Relaxed surfaces of SiBiTe2Sc2Lu2 (C2/m)

Miller indices refer to the conventional cell with roughly a = 13.9 Å, b = 4.2 Å, c = 7.2 Å, beta = 100.0°. A slab's termination, or an adsorbate's site, needn't be the most stable one. Unless it was free, the lattice is the bulk crystal's, which may come from another functional.

A (101) slab (4 Bi, 8 Lu, 8 Sc, 4 Si and 8 Te atoms), relaxed in r2SCAN:
32
Lattice="4.1505 0 0 0 16.8264 0 0 0 24.7166" pbc="T T F"
Bi 2.075 6.346 7.577
Te 2.075 2.118 7.689
Te 2.075 10.528 7.853
Si 2.075 14.766 7.882
Lu 0 12.879 8.013
Sc 0 8.385 8.124
Lu 0 16.627 8.061
Sc 0 4.282 8.281
Sc 2.075 14.737 10.593
Lu 2.075 2.38 10.755
Lu 2.075 6.101 10.75
Si 0 4.238 10.906
Te 0 8.416 10.941
Te 0 0.05 10.999
Bi 0 12.643 10.95
Sc 2.075 10.55 11.091
Sc 0 4.216 13.626
Te 2.075 14.715 13.718
Bi 2.075 2.123 13.766
Te 2.075 6.35 13.776
Si 2.075 10.528 13.811
Lu 0 8.664 13.967
Lu 0 12.386 13.961
Sc 0 0.029 14.124
Sc 2.075 10.483 16.435
Sc 2.075 6.381 16.593
Lu 2.075 1.887 16.703
Lu 2.075 14.966 16.655
Si 0 0 16.834
Te 0 4.238 16.864
Te 0 12.648 17.028
Bi 0 8.42 17.14

A (31-1) slab (4 Bi, 8 Lu, 8 Sc, 4 Si and 8 Te atoms), relaxed in r2SCAN:
32
Lattice="8.3978 0 0 4.1465 8.3692 0 0 0 24.4162" pbc="T T F"
Bi 6.268 6.296 7.444
Te 2.152 2.098 7.637
Te 6.25 2.16 7.638
Si 10.475 6.287 7.747
Lu 8.534 4.33 7.941
Sc 3.996 4.442 7.953
Sc 8.545 8.168 7.956
Lu 12.439 8.296 8.065
Lu 10.61 6.37 10.568
Sc 6.051 6.478 10.58
Sc 6.459 1.886 10.663
Si 8.4 0.009 10.785
Lu 1.94 2.007 10.81
Te 4.239 4.104 10.778
Te 8.289 4.254 10.846
Bi 8.329 8.364 10.802
Lu 0.111 0.064 13.606
Si 2.05 2.063 13.631
Bi 6.267 2.077 13.614
Te 6.306 6.187 13.57
Te 10.356 6.337 13.638
Sc 3.99 0.185 13.754
Sc 8.544 3.962 13.837
Lu 3.985 4.07 13.848
Lu 2.157 2.145 16.351
Sc 6.051 2.272 16.461
Sc 10.599 5.998 16.463
Lu 6.062 6.11 16.476
Si 4.121 4.154 16.669
Te 8.345 8.28 16.778
Te 12.443 8.342 16.78
Bi 8.328 4.144 16.972

A (201) slab (3 Bi, 6 Lu, 6 Sc, 3 Si and 6 Te atoms), relaxed in r2SCAN with the first 10 atoms held:
24
Lattice="4.1505 0 0 -2.0752 10.9424 0 0 0 28.4619" pbc="T T F"
Te 0 1.625 11.698
Lu 2.075 3.894 12.192
Si 0 5.691 12.745
Lu 2.075 7.489 13.298
Te 0 9.758 13.792
Sc 0 0.757 14.731
Bi 2.075 2.846 15.031
Sc 0 4.934 15.331
Te 2.075 6.876 16.27
Lu 0 9.145 16.764
Lu 2.075 10.033 7.799
Si 2.075 0.723 8.087
Lu 0 2.407 8.903
Te 2.075 4.602 9.113
Sc 0 6.363 10.26
Bi 2.075 8.496 10.309
Sc 0 10.66 10.724
Si 0 0.002 17.268
Lu 2.075 1.844 17.97
Te 0 4.093 18.445
Sc 2.075 6.126 18.971
Bi 0 7.99 19.806
Sc 2.075 10.194 19.848
Te 2.075 0.992 20.785
